Relaxed structures: R-3m Ba2PCl(01-12) on P3221 SiO2(10-10)

2 cells of Ba2PCl(01-12) on 3 of SiO2(10-10), with [2-1-10] along [1-210]; the film is strained by +4.9% and +2.1% in the plane and −2.6% along its normal. The learned potential PET-MAD placed the film on the substrate, for up to three pairs of terminations. DFT then relaxed up to 6 Å on each side of the interface, with the rest of the substrate held and the rest of the film rigid, and the same atoms of each slab alone.

The interface (24 Ba, 12 Cl, 90 O, 12 P and 45 Si atoms), relaxed in r2SCAN+rVV10:
183
Lattice="4.874 0 0 0 16.1483 0 0 0 56" pbc="T T F"
O 0.984 3.945 6.861
O 0.984 9.328 6.861
O 0.984 14.711 6.861
O 2.753 0.761 7.1
O 2.753 6.143 7.1
O 2.753 11.526 7.1
Si 1.468 5.165 7.651
Si 1.468 10.547 7.651
Si 1.468 15.93 7.651
Si 3.839 1.584 7.868
Si 3.839 6.967 7.868
Si 3.839 12.349 7.868
O 0.406 1.032 7.957
O 0.406 6.415 7.957
O 0.406 11.797 7.957
O 3.558 2.802 8.813
O 3.558 8.185 8.813
O 3.558 13.568 8.813
O 1.97 4.863 9.215
O 1.97 10.246 9.215
O 1.97 15.629 9.215
Si 2.636 3.586 9.91
Si 2.636 8.969 9.91
Si 2.636 14.352 9.91
O 1.626 2.469 10.485
O 1.626 7.852 10.485
O 1.626 13.235 10.485
O 3.572 4.16 11.096
O 3.572 9.543 11.096
O 3.572 14.926 11.096
O 4.532 1.18 11.62
O 4.532 6.563 11.62
O 4.532 11.946 11.62
Si 1.129 1.802 11.864
Si 1.129 7.185 11.864
Si 1.129 12.568 11.864
Si 3.569 0 12.165
Si 3.569 5.383 12.165
Si 3.569 10.765 12.165
O 2.092 0.604 12.391
O 2.092 5.987 12.391
O 2.092 11.37 12.391
O 1.107 2.984 12.96
O 1.107 8.367 12.96
O 1.107 13.75 12.96
O 4.112 4.779 13.557
O 4.112 10.161 13.557
O 4.112 15.544 13.557
Si 0.173 3.588 14.126
Si 0.173 8.971 14.126
Si 0.173 14.354 14.126
O 4.112 2.398 14.694
O 4.112 7.781 14.694
O 4.112 13.164 14.694
O 1.107 4.193 15.292
O 1.107 9.575 15.292
O 1.107 14.958 15.292
O 2.092 1.19 15.86
O 2.092 6.573 15.86
O 2.092 11.956 15.86
Si 3.569 1.794 16.086
Si 3.569 7.177 16.086
Si 3.569 12.56 16.086
Si 1.132 0 16.386
Si 1.132 5.383 16.386
Si 1.132 10.765 16.386
O 4.529 0.604 16.612
O 4.529 5.987 16.612
O 4.529 11.37 16.612
O 3.544 2.984 17.181
O 3.544 8.367 17.181
O 3.544 13.75 17.181
O 1.675 4.779 17.779
O 1.675 10.161 17.779
O 1.675 15.544 17.779
Si 2.61 3.588 18.347
Si 2.61 8.971 18.347
Si 2.61 14.354 18.347
O 1.675 2.398 18.915
O 1.675 7.781 18.915
O 1.675 13.164 18.915
O 3.544 4.193 19.513
O 3.544 9.575 19.513
O 3.544 14.958 19.513
O 4.529 1.19 20.081
O 4.529 6.573 20.081
O 4.529 11.956 20.081
Si 1.132 1.794 20.307
Si 1.132 7.177 20.307
Si 1.132 12.56 20.307
Si 3.569 0 20.607
Si 3.569 5.383 20.607
Si 3.569 10.765 20.607
O 2.092 0.604 20.833
O 2.092 5.987 20.833
O 2.092 11.37 20.833
O 1.107 2.984 21.402
O 1.107 8.367 21.402
O 1.107 13.75 21.402
O 4.128 4.799 21.99
O 4.07 10.136 22.001
O 4.108 15.502 22.002
Si 0.051 8.858 22.503
Si 0.211 3.636 22.581
Si 0.118 14.279 22.571
O 3.954 7.676 22.992
O 4.042 12.991 22.974
O 4.149 2.465 23.178
O 1.103 4.282 23.752
O 0.904 9.417 23.755
O 1.801 11.872 23.843
O 0.9 14.704 23.91
Si 3.251 12.501 24.269
O 2.131 1.407 24.423
O 2.006 6.626 24.423
Si 3.492 7.196 24.483
Si 3.573 2.126 24.642
Si 0.903 10.763 24.598
Si 1.061 5.4 24.941
O 4.141 11.162 24.926
O 4.478 6.093 25.07
O 2.923 13.709 25.272
O 4.538 1.01 25.362
O 3.529 8.551 25.398
Si 1.377 14.306 25.43
O 3.502 3.389 25.624
Si 1.235 1.114 25.745
O 1.699 10.415 25.957
Si 3.242 9.898 26.182
O 1.578 15.727 26.247
O 1.492 4.789 26.342
O 0.518 13.311 26.279
O 1.605 2.177 26.874
Si 2.5 3.626 26.982
O 3.767 10.224 27.578
Ba 3.846 15.203 27.844
Ba 1.033 11.523 28.421
P 3.347 4.056 28.869
Cl 1.176 0.282 29.584
Cl 1.09 8.556 29.752
P 3.495 13.009 29.787
Ba 0.899 5.438 30.422
Ba 3.45 1.889 31.192
Ba 3.496 9.992 31.309
Ba 1.074 13.936 31.533
P 1.02 3.171 32.839
Cl 3.507 7.147 32.94
P 1.049 11.224 33.006
Cl 3.482 15.356 33.247
Ba 3.478 4.277 34.751
Ba 3.478 12.351 34.751
Ba 1.038 0.673 34.867
Ba 1.038 8.747 34.867
P 3.477 1.782 36.654
Cl 1.04 5.822 36.656
P 3.477 9.856 36.654
Cl 1.04 13.896 36.656
Ba 1.041 2.885 38.438
Ba 1.041 10.959 38.438
Ba 3.475 7.356 38.554
Ba 3.475 15.43 38.554
P 1.04 0.391 40.342
Cl 3.477 4.431 40.343
P 1.04 8.465 40.342
Cl 3.477 12.505 40.343
Ba 3.478 1.493 42.125
Ba 3.478 9.568 42.125
Ba 1.038 5.964 42.242
Ba 1.038 14.038 42.242
Cl 1.04 3.039 44.031
P 3.477 7.073 44.029
Cl 1.04 11.113 44.031
P 3.477 15.147 44.029
Ba 1.041 0.238 45.701
Ba 1.041 8.312 45.701
Ba 3.475 4.597 46.05
Ba 3.475 12.671 46.05
Cl 3.48 1.644 47.47
Cl 3.48 9.718 47.47
P 1.034 5.944 47.808
P 1.034 14.019 47.808
Ba 3.473 7.154 49.141
Ba 3.473 15.228 49.141

The strained slab of R-3m Ba2PCl(01-12) alone (24 Ba, 12 Cl and 12 P atoms), relaxed in r2SCAN+rVV10:
48
Lattice="4.874 0 0 0 16.1483 0 0 0 34.56" pbc="T T F"
Ba 0.997 2.949 6.648
Ba 0.995 11.024 6.648
P 3.434 4.185 7.939
P 3.432 12.258 7.94
Cl 0.998 0.457 8.392
Cl 0.997 8.531 8.392
Ba 0.998 5.576 9.703
Ba 0.997 13.65 9.704
Ba 3.435 1.851 10.092
Ba 3.433 9.925 10.092
Cl 3.433 7.06 11.716
Cl 3.434 15.134 11.717
P 0.998 3.148 11.76
P 0.997 11.221 11.76
Ba 3.435 4.226 13.537
Ba 3.435 12.3 13.537
Ba 0.994 0.622 13.653
Ba 0.994 8.696 13.653
P 3.434 1.731 15.44
Cl 0.997 5.771 15.442
P 3.434 9.805 15.44
Cl 0.997 13.845 15.442
Ba 0.998 2.834 17.224
Ba 0.998 10.908 17.224
Ba 3.431 7.305 17.34
Ba 3.431 15.379 17.34
P 0.997 0.34 19.128
Cl 3.434 4.38 19.129
P 0.997 8.414 19.128
Cl 3.434 12.454 19.129
Ba 3.435 1.442 20.911
Ba 3.435 9.517 20.911
Ba 0.994 5.913 21.028
Ba 0.994 13.987 21.028
Cl 0.997 2.988 22.817
P 3.434 7.022 22.815
Cl 0.997 11.062 22.817
P 3.434 15.096 22.815
Ba 0.998 0.187 24.487
Ba 0.998 8.261 24.487
Ba 3.432 4.546 24.836
Ba 3.432 12.62 24.836
Cl 3.437 1.593 26.256
Cl 3.437 9.667 26.256
P 0.991 5.893 26.594
P 0.991 13.968 26.594
Ba 3.43 7.103 27.927
Ba 3.43 15.177 27.927

The interface (24 Ba, 12 Cl, 90 O, 12 P and 45 Si atoms), relaxed in r2SCAN+rVV10:
183
Lattice="4.874 0 0 0 16.1483 0 0 0 60.48" pbc="T T F"
O 4.473 4.505 7.926
O 4.473 9.888 7.926
O 4.473 15.271 7.926
Si 4.843 3.753 9.177
Si 4.843 9.136 9.177
Si 4.843 14.519 9.177
O 4.135 2.419 9.719
O 4.135 7.802 9.719
O 4.135 13.184 9.719
O 1.075 4.196 10.273
O 1.075 9.578 10.273
O 1.075 14.961 10.273
O 2.128 1.178 10.863
O 2.128 6.56 10.863
O 2.128 11.943 10.863
Si 3.595 1.794 11.109
Si 3.595 7.177 11.109
Si 3.595 12.559 11.109
Si 1.16 5.38 11.385
Si 1.16 10.763 11.385
Si 1.16 16.146 11.385
O 4.555 0.599 11.615
O 4.555 5.982 11.615
O 4.555 11.364 11.615
O 3.562 2.972 12.211
O 3.562 8.355 12.211
O 3.562 13.738 12.211
O 1.696 4.76 12.768
O 1.696 10.143 12.768
O 1.696 15.526 12.768
Si 2.619 3.579 13.371
Si 2.619 8.961 13.371
Si 2.619 14.344 13.371
O 1.676 2.396 13.936
O 1.676 7.778 13.936
O 1.676 13.161 13.936
O 3.544 4.193 14.536
O 3.544 9.575 14.536
O 3.544 14.958 14.536
O 4.529 1.19 15.105
O 4.529 6.573 15.105
O 4.529 11.956 15.105
Si 1.132 1.794 15.331
Si 1.132 7.177 15.331
Si 1.132 12.56 15.331
Si 3.569 0 15.631
Si 3.569 5.383 15.631
Si 3.569 10.765 15.631
O 2.092 0.604 15.857
O 2.092 5.987 15.857
O 2.092 11.37 15.857
O 1.107 2.984 16.425
O 1.107 8.367 16.425
O 1.107 13.75 16.425
O 4.112 4.779 17.023
O 4.112 10.161 17.023
O 4.112 15.544 17.023
Si 0.173 3.588 17.591
Si 0.173 8.971 17.591
Si 0.173 14.354 17.591
O 4.112 2.398 18.159
O 4.112 7.781 18.159
O 4.112 13.164 18.159
O 1.107 4.193 18.757
O 1.107 9.575 18.757
O 1.107 14.958 18.757
O 2.092 1.19 19.326
O 2.092 6.573 19.326
O 2.092 11.956 19.326
Si 3.569 1.794 19.552
Si 3.569 7.177 19.552
Si 3.569 12.56 19.552
Si 1.132 0 19.852
Si 1.132 5.383 19.852
Si 1.132 10.765 19.852
O 4.529 0.604 20.078
O 4.529 5.987 20.078
O 4.529 11.37 20.078
O 3.544 2.984 20.646
O 3.544 8.367 20.646
O 3.544 13.75 20.646
O 1.675 4.779 21.244
O 1.675 10.161 21.244
O 1.675 15.544 21.244
Si 2.61 3.588 21.812
Si 2.61 8.971 21.812
Si 2.61 14.354 21.812
O 1.675 2.398 22.38
O 1.675 7.781 22.38
O 1.675 13.164 22.38
O 3.544 4.193 22.978
O 3.544 9.575 22.978
O 3.544 14.958 22.978
O 4.529 1.19 23.547
O 4.529 6.573 23.547
O 4.529 11.956 23.547
Si 1.132 1.794 23.773
Si 1.132 7.177 23.773
Si 1.132 12.56 23.773
Si 3.564 5.367 24.081
Si 3.573 10.772 24.058
Si 3.569 16.115 24.088
O 2.107 0.62 24.305
O 2.087 5.974 24.296
O 2.099 11.382 24.3
O 1.12 8.371 24.83
O 1.139 13.8 24.843
O 1.16 2.982 24.914
O 4 4.591 25.444
O 4.223 10.257 25.409
O 3.989 15.366 25.468
Si 0.32 9.121 26.006
Si 0.321 3.725 26.1
Si 0.358 14.488 26.083
O 4.17 8.104 26.709
O 1.174 15.716 26.821
O 4.705 2.246 26.918
O 1.468 9.842 26.863
O 0.966 4.614 27.233
O 0.099 13.332 27.162
Si 0.868 0.94 27.575
O 1.91 6.937 27.638
O 2.262 1.631 27.882
O 3.61 11.271 27.86
Si 3.318 7.639 28.008
Si 2.3 10.369 28.139
Si 3.702 2.116 28.43
Si 4.735 12.294 28.439
Si 1.007 5.794 28.513
O 4.324 6.563 28.721
O 4.657 0.802 28.772
O 1.242 11.416 28.841
O 2.893 9.011 28.857
O 3.748 3.365 29.313
O 4.371 13.09 29.745
Ba 3.226 5.17 30.989
Ba 2.108 13.353 30.979
P 0.721 6.583 32.792
P 4.61 14.768 32.878
Cl 2.508 10.967 33.063
Cl 2.703 2.852 33.169
Ba 3.076 8.05 34.208
Ba 2.228 16.133 34.312
Ba 0.257 4.208 34.67
Ba 0.087 12.308 34.661
P 2.628 5.65 36.346
P 2.587 13.692 36.375
Cl 0.181 1.524 36.538
Cl 0.141 9.591 36.489
Ba 0.169 6.715 38.129
Ba 0.169 14.789 38.129
Ba 2.602 3.111 38.245
Ba 2.602 11.185 38.245
Cl 2.604 0.186 40.034
P 0.167 4.22 40.033
Cl 2.604 8.26 40.034
P 0.167 12.294 40.033
Ba 2.606 5.323 41.816
Ba 2.606 13.397 41.816
Ba 0.165 1.719 41.933
Ba 0.165 9.793 41.933
P 2.604 2.829 43.72
Cl 0.167 6.868 43.722
P 2.604 10.903 43.72
Cl 0.167 14.943 43.722
Ba 0.169 3.931 45.503
Ba 0.169 12.005 45.503
Ba 2.602 0.328 45.62
Ba 2.602 8.402 45.62
P 0.167 1.437 47.407
Cl 2.604 5.477 47.409
P 0.167 9.511 47.407
Cl 2.604 13.551 47.409
Ba 2.606 2.676 49.079
Ba 2.606 10.75 49.079
Ba 0.166 7.035 49.429
Ba 0.166 15.109 49.429
Cl 0.171 4.082 50.848
Cl 0.171 12.156 50.848
P 2.599 0.308 51.186
P 2.599 8.382 51.186
Ba 0.164 1.518 52.52
Ba 0.164 9.592 52.52
